Relaxed structures from a DFT study of an adlayer of N(CH3)3 on Pt(111)

They can include metastable forms and reference structures, such as a clean host or a free molecule. Learned potentials proposed many of the starting structures, and made any amorphous part.

A slab (C3H9NPt76), relaxed in rev-vdW-DF2 with the first 38 atoms held:
89
Lattice="12.1874 0 0 -6.0937 10.5546 0 0 0 25" pbc="T T F"
Pt 0 0 6
Pt 4.811 0.555 6
Pt 9.622 1.111 6
Pt 2.245 1.667 6
Pt 7.056 2.222 6
Pt -0.321 2.777 6
Pt 4.49 3.333 6
Pt 9.301 3.889 6
Pt 1.924 4.444 6
Pt 6.735 5 6
Pt -0.641 5.555 6
Pt 4.169 6.111 6
Pt -3.207 6.666 6
Pt 1.604 7.222 6
Pt 6.414 7.777 6
Pt -0.962 8.333 6
Pt 3.849 8.888 6
Pt -3.528 9.444 6
Pt 1.283 9.999 6
Pt 3.207 0.37 8.283
Pt 8.018 0.926 8.283
Pt 0.641 1.481 8.283
Pt 5.452 2.037 8.283
Pt 10.263 2.592 8.283
Pt 2.886 3.148 8.283
Pt 7.697 3.703 8.283
Pt 0.321 4.259 8.283
Pt 5.132 4.814 8.283
Pt -2.245 5.37 8.283
Pt 2.566 5.925 8.283
Pt 7.377 6.481 8.283
Pt 0 7.036 8.283
Pt 4.811 7.592 8.283
Pt -2.566 8.147 8.283
Pt 2.245 8.703 8.283
Pt -5.132 9.258 8.283
Pt -0.321 9.814 8.283
Pt 4.49 10.369 8.283
Pt 6.418 0.735 10.534
Pt 11.232 1.294 10.534
Pt 3.852 1.853 10.536
Pt 8.664 2.405 10.54
Pt 1.282 2.959 10.533
Pt 6.096 3.514 10.543
Pt -1.282 4.072 10.543
Pt 3.53 4.627 10.542
Pt 8.34 5.183 10.535
Pt 0.964 5.739 10.542
Pt 5.779 6.291 10.534
Pt -1.599 6.848 10.536
Pt 3.211 7.404 10.542
Pt 0.644 8.519 10.533
Pt 5.454 9.07 10.537
Pt 2.892 10.182 10.541
Pt 1.621 0.166 10.588
Pt -4.157 7.979 10.583
Pt -1.942 9.625 10.587
Pt 12.164 0.013 12.819
Pt 4.838 0.588 12.816
Pt 9.624 1.122 12.837
Pt 2.255 1.706 12.82
Pt 7.071 2.232 12.837
Pt -0.313 2.784 12.836
Pt 4.503 3.349 12.842
Pt 9.31 3.888 12.837
Pt 1.932 4.457 12.838
Pt 6.743 5.006 12.836
Pt -0.628 5.554 12.841
Pt 4.172 6.116 12.836
Pt -3.188 6.643 12.818
Pt 1.617 7.226 12.837
Pt 6.398 7.77 12.817
Pt -0.929 8.322 12.819
Pt 3.848 8.895 12.841
Pt 1.293 10.006 12.836
Pt -3.521 9.452 13.021
N -3.522 9.446 15.237
H 4.353 0.037 15.403
H 2.106 0.957 15.405
H -3.422 7.331 15.402
H 7.11 8.011 15.408
H -1.501 8.818 15.405
H -5.404 10.416 15.405
C -4.048 8.159 15.764
C -2.144 9.634 15.763
C -4.373 10.546 15.764
H -4.032 8.189 16.868
H -2.176 9.631 16.867
H -4.353 10.52 16.868

A slab (C3H9NPt76), relaxed in rev-vdW-DF2 with the first 38 atoms held:
89
Lattice="12.1874 0 0 -6.0937 10.5546 0 0 0 25" pbc="T T F"
Pt 0 0 6
Pt 4.811 0.555 6
Pt 9.622 1.111 6
Pt 2.245 1.667 6
Pt 7.056 2.222 6
Pt -0.321 2.777 6
Pt 4.49 3.333 6
Pt 9.301 3.889 6
Pt 1.924 4.444 6
Pt 6.735 5 6
Pt -0.641 5.555 6
Pt 4.169 6.111 6
Pt -3.207 6.666 6
Pt 1.604 7.222 6
Pt 6.414 7.777 6
Pt -0.962 8.333 6
Pt 3.849 8.888 6
Pt -3.528 9.444 6
Pt 1.283 9.999 6
Pt 3.207 0.37 8.283
Pt 8.018 0.926 8.283
Pt 0.641 1.481 8.283
Pt 5.452 2.037 8.283
Pt 10.263 2.592 8.283
Pt 2.886 3.148 8.283
Pt 7.697 3.703 8.283
Pt 0.321 4.259 8.283
Pt 5.132 4.814 8.283
Pt -2.245 5.37 8.283
Pt 2.566 5.925 8.283
Pt 7.377 6.481 8.283
Pt 0 7.036 8.283
Pt 4.811 7.592 8.283
Pt -2.566 8.147 8.283
Pt 2.245 8.703 8.283
Pt -5.132 9.258 8.283
Pt -0.321 9.814 8.283
Pt 4.49 10.369 8.283
Pt 1.608 0.179 10.534
Pt 6.421 0.739 10.534
Pt 11.229 1.297 10.536
Pt 3.853 1.849 10.54
Pt 8.659 2.403 10.533
Pt 1.285 2.958 10.543
Pt 6.095 3.517 10.542
Pt -1.281 4.071 10.542
Pt 3.529 4.628 10.535
Pt 8.341 5.183 10.542
Pt 0.969 5.736 10.534
Pt 5.778 6.292 10.536
Pt -1.6 6.848 10.542
Pt -4.167 7.963 10.533
Pt 0.643 8.514 10.537
Pt -1.919 9.627 10.541
Pt 3.22 7.424 10.583
Pt 5.435 9.07 10.588
Pt 2.904 10.165 10.588
Pt 0.028 0.032 12.815
Pt 4.813 0.566 12.837
Pt 9.632 1.151 12.82
Pt 2.261 1.676 12.837
Pt 7.064 2.229 12.836
Pt -0.308 2.794 12.842
Pt 4.499 3.332 12.837
Pt 9.309 3.902 12.838
Pt 1.932 4.451 12.836
Pt 6.748 4.999 12.841
Pt -0.638 5.561 12.836
Pt 4.188 6.088 12.817
Pt -3.194 6.671 12.837
Pt 1.588 7.215 12.818
Pt 6.448 7.766 12.82
Pt -0.963 8.34 12.841
Pt -3.518 9.45 12.836
Pt 1.26 10.012 12.819
Pt 3.856 8.897 13.022
N 3.858 8.893 15.238
H 9.462 0.398 15.407
H 3.982 6.78 15.403
H 2.319 7.44 15.411
H 5.886 8.288 15.406
H 1.964 9.841 15.406
H 5.626 10.059 15.402
C 3.347 7.6 15.765
C 5.234 9.097 15.763
C 2.994 9.983 15.765
H 3.364 7.63 16.87
H 5.202 9.096 16.868
H 3.014 9.957 16.869

A slab (C6H18N2Pt76), relaxed in rev-vdW-DF2 with the first 38 atoms held:
102
Lattice="12.1874 0 0 -6.0937 10.5546 0 0 0 25" pbc="T T F"
Pt 0 0 6
Pt 4.811 0.555 6
Pt 9.622 1.111 6
Pt 2.245 1.667 6
Pt 7.056 2.222 6
Pt -0.321 2.777 6
Pt 4.49 3.333 6
Pt 9.301 3.889 6
Pt 1.924 4.444 6
Pt 6.735 5 6
Pt -0.641 5.555 6
Pt 4.169 6.111 6
Pt -3.207 6.666 6
Pt 1.604 7.222 6
Pt 6.414 7.777 6
Pt -0.962 8.333 6
Pt 3.849 8.888 6
Pt -3.528 9.444 6
Pt 1.283 9.999 6
Pt 3.207 0.37 8.283
Pt 8.018 0.926 8.283
Pt 0.641 1.481 8.283
Pt 5.452 2.037 8.283
Pt 10.263 2.592 8.283
Pt 2.886 3.148 8.283
Pt 7.697 3.703 8.283
Pt 0.321 4.259 8.283
Pt 5.132 4.814 8.283
Pt -2.245 5.37 8.283
Pt 2.566 5.925 8.283
Pt 7.377 6.481 8.283
Pt 0 7.036 8.283
Pt 4.811 7.592 8.283
Pt -2.566 8.147 8.283
Pt 2.245 8.703 8.283
Pt -5.132 9.258 8.283
Pt -0.321 9.814 8.283
Pt 4.49 10.369 8.283
Pt 6.417 0.737 10.532
Pt 11.233 1.291 10.523
Pt 3.849 1.852 10.532
Pt 8.666 2.402 10.538
Pt 6.098 3.515 10.531
Pt -1.282 4.071 10.539
Pt 8.342 5.179 10.53
Pt 5.783 6.286 10.526
Pt -1.595 6.849 10.527
Pt 3.213 7.406 10.536
Pt 0.638 8.521 10.523
Pt 5.453 9.065 10.536
Pt 2.89 10.181 10.541
Pt 1.618 0.166 10.576
Pt 1.292 2.978 10.573
Pt 3.509 4.627 10.581
Pt 0.977 5.722 10.581
Pt -4.159 7.976 10.575
Pt -1.946 9.624 10.587
Pt 12.165 0.009 12.811
Pt 4.839 0.579 12.812
Pt 9.617 1.12 12.838
Pt 2.256 1.673 12.816
Pt 7.076 2.227 12.838
Pt -0.329 2.763 12.813
Pt 4.528 3.335 12.814
Pt 9.304 3.884 12.84
Pt 6.747 5.004 12.841
Pt -0.652 5.562 12.828
Pt 4.197 6.134 12.819
Pt -3.194 6.638 12.805
Pt 1.609 7.262 12.809
Pt 6.405 7.77 12.824
Pt -0.933 8.325 12.828
Pt 3.852 8.902 12.844
Pt 1.292 10.012 12.839
Pt 1.937 4.472 13.013
Pt -3.52 9.429 13.012
N 1.943 4.52 15.261
N -3.532 9.374 15.259
H 4.018 0.353 15.421
H 1.575 0.685 15.418
H 2.764 2.58 15.438
H 0.372 3.102 15.421
H 3.963 3.9 15.424
H -0.149 4.807 15.431
H 3.237 6.191 15.413
H 1.493 6.591 15.377
H -2.917 7.348 15.389
H 7.501 7.602 15.404
H -1.424 9.248 15.431
H -5.596 9.819 15.434
C 2.974 3.597 15.793
C 0.619 4.108 15.789
C 2.242 5.884 15.763
C -3.725 7.991 15.764
C -2.244 9.886 15.789
C -4.634 10.214 15.788
H 2.957 3.628 16.899
H 0.651 4.111 16.895
H 2.216 5.875 16.869
H -3.713 8.005 16.87
H -2.276 9.879 16.895
H -4.605 10.2 16.895

A slab (C6H18N2Pt76), relaxed in rev-vdW-DF2 with the first 38 atoms held:
102
Lattice="12.1874 0 0 -6.0937 10.5546 0 0 0 25" pbc="T T F"
Pt 0 0 6
Pt 4.811 0.555 6
Pt 9.622 1.111 6
Pt 2.245 1.667 6
Pt 7.056 2.222 6
Pt -0.321 2.777 6
Pt 4.49 3.333 6
Pt 9.301 3.889 6
Pt 1.924 4.444 6
Pt 6.735 5 6
Pt -0.641 5.555 6
Pt 4.169 6.111 6
Pt -3.207 6.666 6
Pt 1.604 7.222 6
Pt 6.414 7.777 6
Pt -0.962 8.333 6
Pt 3.849 8.888 6
Pt -3.528 9.444 6
Pt 1.283 9.999 6
Pt 3.207 0.37 8.283
Pt 8.018 0.926 8.283
Pt 0.641 1.481 8.283
Pt 5.452 2.037 8.283
Pt 10.263 2.592 8.283
Pt 2.886 3.148 8.283
Pt 7.697 3.703 8.283
Pt 0.321 4.259 8.283
Pt 5.132 4.814 8.283
Pt -2.245 5.37 8.283
Pt 2.566 5.925 8.283
Pt 7.377 6.481 8.283
Pt 0 7.036 8.283
Pt 4.811 7.592 8.283
Pt -2.566 8.147 8.283
Pt 2.245 8.703 8.283
Pt -5.132 9.258 8.283
Pt -0.321 9.814 8.283
Pt 4.49 10.369 8.283
Pt 6.417 0.731 10.528
Pt 3.855 1.851 10.537
Pt 1.284 2.957 10.523
Pt 6.098 3.514 10.532
Pt -1.281 4.076 10.535
Pt 3.529 4.625 10.539
Pt 8.335 5.18 10.526
Pt 0.964 5.738 10.542
Pt 5.776 6.29 10.532
Pt -1.601 6.846 10.537
Pt 3.211 7.405 10.534
Pt 0.653 8.517 10.523
Pt 5.458 9.071 10.532
Pt 1.62 0.168 10.577
Pt 11.212 1.294 10.577
Pt 8.678 2.39 10.58
Pt -4.155 7.978 10.576
Pt -1.941 9.626 10.581
Pt 2.902 10.204 10.582
Pt 0.01 0.001 12.818
Pt 4.831 0.577 12.828
Pt 2.249 1.699 12.814
Pt 7.036 2.234 12.809
Pt -0.295 2.809 12.811
Pt 4.494 3.346 12.84
Pt 9.311 3.921 12.823
Pt 1.94 4.459 12.839
Pt 6.743 5 12.839
Pt -0.626 5.562 12.844
Pt 4.174 6.105 12.837
Pt -3.196 6.647 12.825
Pt 1.62 7.224 12.838
Pt 6.41 7.757 12.809
Pt -0.924 8.325 12.805
Pt 3.867 8.867 12.817
Pt 1.278 9.989 12.826
Pt 9.615 1.129 13.013
Pt -3.503 9.437 13.015
N 9.575 1.164 15.258
N -3.465 9.404 15.261
H 3.818 0.592 15.435
H 2.059 0.887 15.417
H 11.665 0.898 15.427
H 7.561 1.821 15.383
H -1.061 2.598 15.425
H 8.784 3.126 15.399
H -2.539 7.503 15.413
H 7.28 7.861 15.434
H -1.41 8.89 15.382
H 6.616 9.516 15.432
H 3.91 9.648 15.425
H 2.175 10.06 15.428
C 2.848 0.218 15.79
C 10.893 1.587 15.789
C 8.552 2.114 15.761
C -2.376 8.53 15.765
C -4.749 8.887 15.794
C 3.165 10.37 15.789
H 2.834 0.189 16.896
H 10.861 1.582 16.895
H 8.554 2.097 16.867
H -2.375 8.555 16.872
H -4.717 8.898 16.9
H 3.174 10.402 16.895

A slab (C6H18N2Pt76), relaxed in rev-vdW-DF2 with the first 38 atoms held:
102
Lattice="12.1874 0 0 -6.0937 10.5546 0 0 0 25" pbc="T T F"
Pt 0 0 6
Pt 4.811 0.555 6
Pt 9.622 1.111 6
Pt 2.245 1.667 6
Pt 7.056 2.222 6
Pt -0.321 2.777 6
Pt 4.49 3.333 6
Pt 9.301 3.889 6
Pt 1.924 4.444 6
Pt 6.735 5 6
Pt -0.641 5.555 6
Pt 4.169 6.111 6
Pt -3.207 6.666 6
Pt 1.604 7.222 6
Pt 6.414 7.777 6
Pt -0.962 8.333 6
Pt 3.849 8.888 6
Pt -3.528 9.444 6
Pt 1.283 9.999 6
Pt 3.207 0.37 8.283
Pt 8.018 0.926 8.283
Pt 0.641 1.481 8.283
Pt 5.452 2.037 8.283
Pt 10.263 2.592 8.283
Pt 2.886 3.148 8.283
Pt 7.697 3.703 8.283
Pt 0.321 4.259 8.283
Pt 5.132 4.814 8.283
Pt -2.245 5.37 8.283
Pt 2.566 5.925 8.283
Pt 7.377 6.481 8.283
Pt 0 7.036 8.283
Pt 4.811 7.592 8.283
Pt -2.566 8.147 8.283
Pt 2.245 8.703 8.283
Pt -5.132 9.258 8.283
Pt -0.321 9.814 8.283
Pt 4.49 10.369 8.283
Pt 6.419 0.733 10.53
Pt 3.857 1.853 10.534
Pt 1.284 2.956 10.524
Pt 6.098 3.518 10.531
Pt -1.282 4.072 10.538
Pt 3.529 4.626 10.54
Pt 8.334 5.183 10.527
Pt 0.963 5.734 10.543
Pt 5.777 6.293 10.534
Pt -1.603 6.843 10.535
Pt 3.209 7.402 10.533
Pt 0.649 8.513 10.521
Pt 5.457 9.072 10.532
Pt 1.621 0.169 10.575
Pt 11.211 1.292 10.579
Pt 8.678 2.389 10.579
Pt -4.155 7.98 10.581
Pt -1.939 9.626 10.581
Pt 2.901 10.202 10.576
Pt 0.01 0.003 12.819
Pt 4.834 0.583 12.824
Pt 2.261 1.702 12.811
Pt 7.041 2.246 12.81
Pt -0.29 2.796 12.816
Pt 4.499 3.35 12.843
Pt 9.304 3.917 12.824
Pt 1.94 4.456 12.841
Pt 6.741 5.01 12.842
Pt -0.627 5.553 12.845
Pt 4.173 6.107 12.838
Pt -3.193 6.648 12.829
Pt 1.617 7.217 12.839
Pt 6.403 7.768 12.812
Pt -0.928 8.314 12.802
Pt 3.854 8.866 12.815
Pt 1.276 9.981 12.819
Pt 9.61 1.122 13.013
Pt -3.499 9.443 13.013
N 9.558 1.125 15.262
N -3.441 9.434 15.262
H 7.606 0.317 15.408
H 1.178 0.389 15.427
H 2.86 0.981 15.435
H 7.679 2.104 15.384
H -0.849 2.267 15.424
H 9.83 3.219 15.428
H -3.964 7.388 15.438
H -1.701 8.226 15.389
H 6.841 8.515 15.431
H 3.528 9.567 15.431
H -1.403 9.991 15.398
H 5.118 10.376 15.434
C 2.192 0.185 15.793
C 8.163 1.193 15.765
C 10.302 2.295 15.789
C -4.321 8.364 15.795
C -2.065 9.194 15.763
C 4.084 10.443 15.795
H 2.201 0.154 16.899
H 8.179 1.21 16.872
H 10.287 2.269 16.895
H -4.302 8.393 16.901
H -2.078 9.189 16.87
H 4.065 10.471 16.901

A slab (C6H18N2Pt76), relaxed in rev-vdW-DF2 with the first 38 atoms held:
102
Lattice="12.1874 0 0 -6.0937 10.5546 0 0 0 25" pbc="T T F"
Pt 0 0 6
Pt 4.811 0.555 6
Pt 9.622 1.111 6
Pt 2.245 1.667 6
Pt 7.056 2.222 6
Pt -0.321 2.777 6
Pt 4.49 3.333 6
Pt 9.301 3.889 6
Pt 1.924 4.444 6
Pt 6.735 5 6
Pt -0.641 5.555 6
Pt 4.169 6.111 6
Pt -3.207 6.666 6
Pt 1.604 7.222 6
Pt 6.414 7.777 6
Pt -0.962 8.333 6
Pt 3.849 8.888 6
Pt -3.528 9.444 6
Pt 1.283 9.999 6
Pt 3.207 0.37 8.283
Pt 8.018 0.926 8.283
Pt 0.641 1.481 8.283
Pt 5.452 2.037 8.283
Pt 10.263 2.592 8.283
Pt 2.886 3.148 8.283
Pt 7.697 3.703 8.283
Pt 0.321 4.259 8.283
Pt 5.132 4.814 8.283
Pt -2.245 5.37 8.283
Pt 2.566 5.925 8.283
Pt 7.377 6.481 8.283
Pt 0 7.036 8.283
Pt 4.811 7.592 8.283
Pt -2.566 8.147 8.283
Pt 2.245 8.703 8.283
Pt -5.132 9.258 8.283
Pt -0.321 9.814 8.283
Pt 4.49 10.369 8.283
Pt 6.42 0.738 10.541
Pt 3.853 1.847 10.532
Pt 8.668 2.403 10.524
Pt 1.284 2.961 10.532
Pt 6.099 3.514 10.539
Pt 3.53 4.626 10.532
Pt 8.336 5.183 10.536
Pt 5.774 6.291 10.531
Pt 3.213 7.396 10.528
Pt -4.162 7.96 10.53
Pt 0.649 8.518 10.534
Pt -1.924 9.631 10.521
Pt 2.89 10.178 10.539
Pt 1.583 0.181 10.582
Pt 11.24 1.278 10.578
Pt -1.275 4.091 10.57
Pt 0.941 5.739 10.585
Pt -1.591 6.834 10.581
Pt 5.463 9.088 10.575
Pt 4.824 0.569 12.841
Pt 9.605 1.128 12.817
Pt 2.277 1.683 12.813
Pt 7.052 2.23 12.839
Pt -0.314 2.787 12.815
Pt 4.509 3.337 12.838
Pt 9.283 3.883 12.809
Pt 1.956 4.436 12.812
Pt 6.733 4.998 12.843
Pt 4.174 6.111 12.841
Pt -3.226 6.673 12.828
Pt 1.626 7.246 12.825
Pt 6.418 7.752 12.809
Pt -0.947 8.375 12.805
Pt 3.843 8.875 12.822
Pt -3.493 9.441 12.822
Pt 1.293 10.013 12.845
Pt -0.638 5.584 13.014
Pt -6.081 10.543 13.013
N -0.651 5.628 15.263
N 6.116 10.495 15.261
H 10.33 0.913 15.413
H 1.821 1.05 15.433
H 0.327 2.024 15.43
H -1.276 3.613 15.425
H 1.065 4.39 15.421
H -2.598 4.81 15.446
H 1.397 6.143 15.436
H -2.111 7.155 15.409
H -0.417 7.733 15.393
H 6.202 8.379 15.388
H -4.399 9.205 15.413
H 4.166 9.685 15.43
C 10.824 0.004 15.786
C 0.784 1.095 15.794
C -1.578 4.6 15.796
C 0.71 5.362 15.79
C -1.093 6.952 15.769
C 6.75 9.253 15.768
H 10.853 0.012 16.892
H 0.766 1.067 16.9
H -1.548 4.618 16.902
H 0.679 5.359 16.896
H -1.075 6.942 16.875
H 6.726 9.26 16.875

A slab (C9H27N3Pt76), relaxed in rev-vdW-DF2 with the first 38 atoms held:
115
Lattice="12.1874 0 0 -6.0937 10.5546 0 0 0 25" pbc="T T F"
Pt 0 0 6
Pt 4.811 0.555 6
Pt 9.622 1.111 6
Pt 2.245 1.667 6
Pt 7.056 2.222 6
Pt -0.321 2.777 6
Pt 4.49 3.333 6
Pt 9.301 3.889 6
Pt 1.924 4.444 6
Pt 6.735 5 6
Pt -0.641 5.555 6
Pt 4.169 6.111 6
Pt -3.207 6.666 6
Pt 1.604 7.222 6
Pt 6.414 7.777 6
Pt -0.962 8.333 6
Pt 3.849 8.888 6
Pt -3.528 9.444 6
Pt 1.283 9.999 6
Pt 3.207 0.37 8.283
Pt 8.018 0.926 8.283
Pt 0.641 1.481 8.283
Pt 5.452 2.037 8.283
Pt 10.263 2.592 8.283
Pt 2.886 3.148 8.283
Pt 7.697 3.703 8.283
Pt 0.321 4.259 8.283
Pt 5.132 4.814 8.283
Pt -2.245 5.37 8.283
Pt 2.566 5.925 8.283
Pt 7.377 6.481 8.283
Pt 0 7.036 8.283
Pt 4.811 7.592 8.283
Pt -2.566 8.147 8.283
Pt 2.245 8.703 8.283
Pt -5.132 9.258 8.283
Pt -0.321 9.814 8.283
Pt 4.49 10.369 8.283
Pt 6.416 0.732 10.535
Pt 8.673 2.402 10.513
Pt 1.286 2.96 10.53
Pt 8.341 5.177 10.525
Pt 5.775 6.296 10.525
Pt 3.205 7.394 10.514
Pt -4.163 7.958 10.525
Pt 0.648 8.516 10.534
Pt -1.928 9.634 10.513
Pt 2.884 10.183 10.534
Pt 1.584 0.181 10.572
Pt 11.24 1.275 10.581
Pt 3.862 1.865 10.578
Pt 6.082 3.514 10.572
Pt -1.268 4.089 10.566
Pt 3.543 4.607 10.571
Pt 0.945 5.737 10.582
Pt -1.591 6.834 10.573
Pt 5.462 9.083 10.569
Pt 4.824 0.542 12.836
Pt 9.612 1.115 12.834
Pt 2.245 1.669 12.813
Pt 7.086 2.205 12.799
Pt -0.308 2.79 12.816
Pt 9.293 3.874 12.803
Pt 1.938 4.438 12.817
Pt 6.759 5.019 12.822
Pt 4.176 6.139 12.807
Pt -3.222 6.672 12.825
Pt 1.62 7.238 12.833
Pt 6.429 7.757 12.825
Pt -0.948 8.368 12.801
Pt 3.828 8.88 12.799
Pt -3.498 9.434 12.806
Pt 1.29 10.001 12.855
Pt 4.534 3.336 13.005
Pt -0.655 5.591 13.006
Pt 6.084 10.526 13.004
N 4.666 3.366 15.29
N -0.749 5.679 15.292
N 6.044 10.397 15.289
H 2.009 0.282 15.444
H 6.352 2.087 15.395
H -1.472 3.7 15.443
H 6.726 3.836 15.378
H 3.264 4.937 15.447
H -2.732 4.961 15.428
H 4.969 5.454 15.422
H -2.137 7.272 15.385
H -0.42 7.771 15.401
H 5.432 8.375 15.382
H -4.481 9.099 15.425
H 4.097 9.564 15.397
H 4.063 1.356 15.483
H 10.688 1.36 15.48
H 0.194 1.929 15.478
H 2.732 2.548 15.488
H 0.893 4.366 15.48
H 1.305 6.105 15.488
C -0.484 1.143 15.839
C 3.751 2.346 15.844
C 6.037 3.072 15.766
C -1.733 4.701 15.806
C 4.271 4.696 15.805
C 0.583 5.356 15.843
C -1.138 7.026 15.771
C 5.109 9.352 15.768
C -4.793 10.082 15.805
H -0.47 1.104 16.947
H 6.047 3.079 16.875
H -1.73 4.721 16.914
H 4.293 4.685 16.913
H -1.148 7.029 16.88
H 5.112 9.342 16.877
H -4.814 10.072 16.913
H 3.784 2.377 16.952
H 0.541 5.363 16.951

A slab (C9H27N3Pt76), relaxed in rev-vdW-DF2 with the first 38 atoms held:
115
Lattice="12.1874 0 0 -6.0937 10.5546 0 0 0 25" pbc="T T F"
Pt 0 0 6
Pt 4.811 0.555 6
Pt 9.622 1.111 6
Pt 2.245 1.667 6
Pt 7.056 2.222 6
Pt -0.321 2.777 6
Pt 4.49 3.333 6
Pt 9.301 3.889 6
Pt 1.924 4.444 6
Pt 6.735 5 6
Pt -0.641 5.555 6
Pt 4.169 6.111 6
Pt -3.207 6.666 6
Pt 1.604 7.222 6
Pt 6.414 7.777 6
Pt -0.962 8.333 6
Pt 3.849 8.888 6
Pt -3.528 9.444 6
Pt 1.283 9.999 6
Pt 3.207 0.37 8.283
Pt 8.018 0.926 8.283
Pt 0.641 1.481 8.283
Pt 5.452 2.037 8.283
Pt 10.263 2.592 8.283
Pt 2.886 3.148 8.283
Pt 7.697 3.703 8.283
Pt 0.321 4.259 8.283
Pt 5.132 4.814 8.283
Pt -2.245 5.37 8.283
Pt 2.566 5.925 8.283
Pt 7.377 6.481 8.283
Pt 0 7.036 8.283
Pt 4.811 7.592 8.283
Pt -2.566 8.147 8.283
Pt 2.245 8.703 8.283
Pt -5.132 9.258 8.283
Pt -0.321 9.814 8.283
Pt 4.49 10.369 8.283
Pt 6.42 0.734 10.535
Pt 8.67 2.408 10.517
Pt 1.285 2.96 10.53
Pt 8.344 5.175 10.523
Pt 5.771 6.293 10.522
Pt 3.211 7.393 10.517
Pt -4.164 7.962 10.522
Pt 0.644 8.519 10.535
Pt -1.932 9.629 10.517
Pt 2.883 10.179 10.535
Pt 1.583 0.179 10.582
Pt 11.24 1.278 10.573
Pt 3.859 1.864 10.57
Pt 6.08 3.507 10.57
Pt -1.271 4.09 10.576
Pt 3.544 4.607 10.58
Pt 0.947 5.734 10.573
Pt -1.584 6.837 10.571
Pt 5.455 9.088 10.566
Pt 4.825 0.534 12.811
Pt 9.604 1.119 12.808
Pt 2.254 1.676 12.813
Pt 7.084 2.21 12.822
Pt -0.308 2.775 12.815
Pt 9.297 3.876 12.833
Pt 1.923 4.443 12.817
Pt 6.758 5.017 12.799
Pt 4.172 6.133 12.834
Pt -3.222 6.674 12.799
Pt 1.625 7.243 12.806
Pt 6.426 7.756 12.799
Pt -0.953 8.363 12.824
Pt 3.833 8.877 12.822
Pt -3.503 9.439 12.834
Pt 1.289 10.002 12.855
Pt 4.533 3.336 13.005
Pt -0.656 5.59 13.006
Pt 6.081 10.525 13.005
N 4.662 3.335 15.291
N -0.72 5.701 15.292
N 6.006 10.405 15.291
H 10.003 0.102 15.425
H 5.438 1.371 15.432
H 3.659 1.484 15.45
H 10.947 1.614 15.446
H 6.776 3.353 15.389
H 6.008 4.968 15.391
H 1.384 5.819 15.445
H -2.815 5.991 15.398
H 0.545 7.392 15.428
H -1.843 7.492 15.389
H 6.802 8.445 15.396
H 5.016 8.537 15.388
H 1.211 1.503 15.48
H 0.061 3.749 15.479
H 2.59 3.689 15.479
H -1.722 3.858 15.487
H 3.612 5.153 15.477
H -4.085 10.46 15.488
C 1.135 0.469 15.843
C 10.917 0.578 15.804
C 4.583 1.95 15.809
C 5.927 3.938 15.77
C 3.535 4.118 15.839
C -0.796 4.332 15.843
C 0.502 6.361 15.806
C -1.896 6.464 15.772
C 5.933 9.005 15.771
H 10.923 0.556 16.913
H 4.598 1.97 16.917
H 5.934 3.94 16.878
H 3.569 4.097 16.947
H 0.48 6.365 16.914
H -1.897 6.471 16.88
H 5.929 9 16.879
H 1.095 0.453 16.951
H -0.79 4.374 16.95

A slab (C9H27N3Pt76), relaxed in rev-vdW-DF2 with the first 38 atoms held:
115
Lattice="12.1874 0 0 -6.0937 10.5546 0 0 0 25" pbc="T T F"
Pt 0 0 6
Pt 4.811 0.555 6
Pt 9.622 1.111 6
Pt 2.245 1.667 6
Pt 7.056 2.222 6
Pt -0.321 2.777 6
Pt 4.49 3.333 6
Pt 9.301 3.889 6
Pt 1.924 4.444 6
Pt 6.735 5 6
Pt -0.641 5.555 6
Pt 4.169 6.111 6
Pt -3.207 6.666 6
Pt 1.604 7.222 6
Pt 6.414 7.777 6
Pt -0.962 8.333 6
Pt 3.849 8.888 6
Pt -3.528 9.444 6
Pt 1.283 9.999 6
Pt 3.207 0.37 8.283
Pt 8.018 0.926 8.283
Pt 0.641 1.481 8.283
Pt 5.452 2.037 8.283
Pt 10.263 2.592 8.283
Pt 2.886 3.148 8.283
Pt 7.697 3.703 8.283
Pt 0.321 4.259 8.283
Pt 5.132 4.814 8.283
Pt -2.245 5.37 8.283
Pt 2.566 5.925 8.283
Pt 7.377 6.481 8.283
Pt 0 7.036 8.283
Pt 4.811 7.592 8.283
Pt -2.566 8.147 8.283
Pt 2.245 8.703 8.283
Pt -5.132 9.258 8.283
Pt -0.321 9.814 8.283
Pt 4.49 10.369 8.283
Pt 1.604 0.184 10.531
Pt 3.847 1.853 10.522
Pt 8.662 2.401 10.533
Pt 6.093 3.506 10.522
Pt 3.539 4.625 10.523
Pt 8.348 5.177 10.524
Pt 0.964 5.744 10.524
Pt -1.602 6.847 10.514
Pt 3.213 7.403 10.533
Pt -1.927 9.62 10.524
Pt 6.432 0.72 10.573
Pt 11.235 1.307 10.568
Pt 1.266 2.957 10.574
Pt -1.266 4.054 10.579
Pt 5.784 6.31 10.569
Pt -4.189 7.955 10.58
Pt 0.651 8.534 10.575
Pt 5.465 9.057 10.571
Pt 2.874 10.178 10.572
Pt 4.79 0.569 12.797
Pt 9.633 1.12 12.813
Pt 2.267 1.665 12.833
Pt 7.059 2.238 12.833
Pt 4.499 3.334 12.84
Pt 9.29 3.887 12.819
Pt 1.956 4.466 12.795
Pt 6.745 4.969 12.797
Pt -0.629 5.591 12.823
Pt 4.171 6.1 12.83
Pt -3.175 6.648 12.821
Pt 1.624 7.209 12.818
Pt -0.982 8.322 12.821
Pt 3.846 8.888 12.815
Pt -3.516 9.464 12.817
Pt -6.08 10.55 12.815
Pt -0.291 2.814 13.007
Pt 6.44 7.741 13.006
Pt 1.247 10.005 13.006
N -0.224 2.924 15.29
N 6.498 7.622 15.292
N 1.11 9.995 15.291
H 6.125 1.259 15.418
H 1.89 2.905 15.416
H 9.889 3.33 15.445
H 1.153 4.533 15.368
H -1.247 4.771 15.415
H 7.217 5.63 15.372
H 5.437 5.794 15.418
H -3.579 7.6 15.418
H 1.834 8.009 15.444
H 0.058 8.165 15.415
H -4.312 9.225 15.445
H -0.979 10.34 15.371
H 0.51 0.96 15.488
H 8.506 1.084 15.491
H 10.918 1.109 15.484
H 4.428 7.954 15.486
H 5.436 9.428 15.481
H 3.204 10.037 15.487
C 8.43 0.047 15.847
C 6.04 0.223 15.772
C -0.339 1.561 15.845
C 1.048 3.515 15.77
C -1.345 3.746 15.802
C 6.383 6.225 15.773
C -4.422 8.191 15.803
C 5.368 8.396 15.844
C 0.986 8.611 15.802
H 6.018 0.2 16.88
H 1.04 3.546 16.878
H -1.32 3.752 16.91
H 6.412 6.218 16.881
H -4.43 8.169 16.911
H 0.969 8.627 16.91
H 8.39 0.027 16.955
H -0.335 1.604 16.953
H 5.403 8.373 16.951
